Relaxed surfaces of SrPtO3 (Pbca)

Miller indices refer to the conventional cell with roughly a = 5.6 Å, b = 10.6 Å, c = 9.4 Å. A slab's termination, or an adsorbate's site, needn't be the most stable one. Unless it was free, the lattice is the bulk crystal's, which may come from another functional.

A (001) slab (72 O, 24 Pt and 24 Sr atoms), relaxed in r2SCAN with the first 48 atoms held:
120
Lattice="5.5792 0 0 0 10.6342 0 0 0 42.0843" pbc="T T F"
O 3.406 4.087 15.454
O 4.963 9.404 15.454
Sr 4.22 1.384 15.554
Sr 4.148 6.701 15.554
Sr 1.431 3.933 17.115
Sr 1.359 9.25 17.115
O 0.616 1.23 17.215
O 2.174 6.547 17.215
O 3.398 2.501 17.948
O 4.972 5.261 17.949
O 4.971 7.818 17.948
O 3.397 10.578 17.949
Pt 2.021 1.224 18.693
Pt 4.81 1.224 18.684
Pt 0.769 6.541 18.693
Pt 3.559 6.541 18.684
O 0.609 2.501 19.429
O 2.183 5.261 19.428
O 2.181 7.818 19.429
O 0.607 10.578 19.428
O 3.406 1.23 20.162
O 4.963 6.547 20.162
Sr 4.22 3.933 20.262
Sr 4.148 9.25 20.262
Sr 1.431 1.384 21.823
Sr 1.359 6.701 21.823
O 0.616 4.087 21.922
O 2.174 9.404 21.922
O 4.972 0.056 22.656
O 3.398 2.816 22.656
O 3.397 5.373 22.656
O 4.971 8.133 22.656
Pt 2.021 4.093 23.401
Pt 4.81 4.093 23.391
Pt 0.769 9.41 23.401
Pt 3.559 9.41 23.391
O 2.183 0.056 24.136
O 0.609 2.816 24.136
O 0.607 5.373 24.136
O 2.181 8.133 24.136
O 3.406 4.087 24.869
O 4.963 9.404 24.869
Sr 4.22 1.384 24.969
Sr 4.148 6.701 24.969
Sr 1.431 3.933 26.53
Sr 1.359 9.25 26.53
O 0.616 1.23 26.63
O 2.174 6.547 26.63
O 0.702 1.221 7.773
O 2.087 6.538 7.773
Sr 1.402 3.888 7.987
Sr 1.387 9.205 7.987
O 3.413 2.537 8.568
O 4.954 5.232 8.575
O 4.956 7.854 8.568
O 3.415 10.55 8.575
Pt 4.839 1.229 9.211
Pt 3.53 6.546 9.211
Pt 2.059 1.225 9.282
Pt 0.73 6.542 9.282
O 0.629 2.517 9.983
O 2.164 5.254 9.991
O 2.16 7.834 9.983
O 0.625 10.571 9.991
O 3.47 1.239 10.743
O 4.899 6.557 10.743
Sr 4.205 3.934 10.858
Sr 4.164 9.251 10.858
Sr 1.445 1.375 12.395
Sr 1.344 6.692 12.395
O 0.615 4.079 12.505
O 2.175 9.396 12.505
O 4.979 0.05 13.237
O 3.393 2.809 13.247
O 3.39 5.367 13.237
O 4.976 8.126 13.247
Pt 2.017 4.089 13.987
Pt 4.807 4.09 13.975
Pt 0.773 9.406 13.987
Pt 3.562 9.407 13.975
O 2.187 0.056 14.714
O 0.604 2.815 14.725
O 0.603 5.373 14.714
O 2.186 8.132 14.725
O 3.394 2.502 27.36
O 4.976 5.261 27.37
O 4.975 7.819 27.36
O 3.392 10.578 27.37
Pt 2.017 1.227 28.11
Pt 4.807 1.228 28.097
Pt 0.773 6.544 28.11
Pt 3.562 6.545 28.097
O 0.603 2.508 28.837
O 2.189 5.267 28.847
O 2.186 7.825 28.837
O 0.6 10.584 28.847
O 3.405 1.238 29.579
O 4.964 6.555 29.579
Sr 4.235 3.942 29.689
Sr 4.134 9.259 29.689
Sr 1.415 1.383 31.227
Sr 1.374 6.701 31.227
O 0.681 4.078 31.341
O 2.109 9.395 31.341
O 4.954 0.063 32.094
O 3.419 2.8 32.101
O 3.415 5.38 32.094
O 4.95 8.117 32.101
Pt 4.849 4.092 32.803
Pt 3.52 9.409 32.803
Pt 2.049 4.088 32.873
Pt 0.74 9.405 32.873
O 2.164 0.085 33.51
O 0.623 2.78 33.516
O 0.625 5.402 33.51
O 2.166 8.097 33.516
Sr 4.192 1.429 34.098
Sr 4.177 6.747 34.098
O 3.492 4.097 34.312
O 4.877 9.414 34.312
